Relaxed structures: In0.4375Ga0.5625As/AlP on GaAs(110)

Each layer is strained to the substrate's lattice, and an alloy is one quasirandom cell.

A superlattice of the two layers (Al32As32Ga18In14P32), relaxed in r2SCAN:
128
Lattice="7.9917 0 0 0 11.302 0 0 0 32.0837" pbc="T T T"
In 4.013 0.065 1.022
In 7.974 0.067 1.034
As 2.082 4.171 0.977
Ga 4.014 5.632 1.038
In 7.97 5.671 1.034
As 5.995 9.732 0.993
As 1.996 9.77 0.981
As 5.909 4.098 1.097
Ga 5.978 2.862 3.246
As 3.995 6.834 3.205
In 2.025 8.49 3.23
As 4.088 1.374 3.283
As 7.895 1.396 3.282
In 2.008 2.894 3.254
As 0.001 6.925 3.315
In 5.966 8.49 3.274
Ga 4.025 0.086 5.343
Ga 7.95 0.08 5.344
As 5.991 4.194 5.318
Ga 4.032 5.619 5.337
Ga 7.951 5.62 5.348
As 2.004 10.064 5.297
As 1.996 4.315 5.433
As 5.973 9.95 5.442
As 0.002 1.508 7.334
As 3.993 1.49 7.328
As 7.894 7.036 7.315
Ga 2.009 2.877 7.385
Ga 5.983 2.863 7.386
As 4.1 6.941 7.407
In 2.028 8.484 7.359
Ga 5.971 8.464 7.385
As 2.08 4.179 9.441
As 5.993 9.73 9.449
In 4.032 0.078 9.524
In 7.953 0.078 9.516
As 5.921 4.07 9.545
Ga 4.038 5.584 9.491
In 7.959 5.651 9.522
As 1.996 9.841 9.549
As 4 6.813 11.64
In 2.012 2.895 11.721
Ga 5.98 2.863 11.711
In 2.032 8.47 11.73
In 5.966 8.476 11.73
As 4.096 1.384 11.784
As 7.893 1.412 11.757
As 0.002 6.912 11.801
Ga 4.03 0.098 13.847
Ga 7.951 0.092 13.811
As 5.993 4.184 13.788
Ga 4.033 5.621 13.78
Ga 7.952 5.623 13.848
As 2.003 10.073 13.771
As 1.997 4.297 13.919
As 5.984 9.948 13.893
As 4.091 7.007 15.803
As 0 1.437 15.861
As 3.994 1.448 15.881
Ga 1.996 2.871 15.899
Ga 5.994 2.861 15.868
As 7.894 7.011 15.851
In 1.998 8.533 15.857
Ga 5.991 8.524 15.888
P 5.993 4.238 17.82
P 1.996 4.266 17.826
Al 4.009 5.599 17.82
Al 7.977 5.597 17.844
P 5.992 9.916 17.823
P 1.997 9.991 17.93
Al 4.007 11.288 17.861
Al 7.978 11.288 17.853
P 4.001 1.448 19.734
P 7.985 1.447 19.729
Al 1.998 2.811 19.713
Al 5.993 2.809 19.723
P 0 7.087 19.709
P 3.995 7.083 19.697
Al 1.998 8.461 19.738
Al 5.993 8.455 19.707
P 1.998 4.266 21.606
P 5.994 4.271 21.611
Al 0.001 5.644 21.61
Al 3.995 5.644 21.608
P 1.998 9.909 21.634
P 5.993 9.909 21.605
Al 0 11.288 21.618
Al 3.996 11.287 21.618
P -0.001 1.439 23.51
P 3.997 1.44 23.507
Al 1.999 2.817 23.504
Al 5.994 2.819 23.51
P 0 7.089 23.507
P 3.996 7.086 23.515
Al 1.999 8.464 23.525
Al 5.994 8.465 23.507
P 1.998 4.263 25.402
P 5.995 4.261 25.415
Al 0 5.64 25.401
Al 3.997 5.641 25.42
P 2 9.917 25.415
P 5.994 9.915 25.403
Al 0 11.292 25.406
Al 3.997 11.293 25.4
P 0.001 1.427 27.308
P 3.997 1.436 27.294
Al 1.998 2.809 27.295
Al 5.996 2.81 27.315
P 0 7.094 27.291
P 3.998 7.092 27.325
Al 1.999 8.468 27.308
Al 5.995 8.469 27.302
P 1.998 4.278 29.174
P 5.996 4.277 29.206
Al 0.001 5.634 29.177
Al 3.998 5.629 29.22
P 2.007 9.906 29.212
P 5.989 9.91 29.207
Al 0.002 11.279 29.209
Al 3.997 11.277 29.18
P 0 1.512 31.03
P 3.999 1.487 31.003
Al 2.012 2.81 31.037
P -0.001 7.115 31.022
Al 5.983 2.81 31.08
Al 2.017 8.401 31.065
Al 5.98 8.398 31.054
P 4.004 7.027 31.152
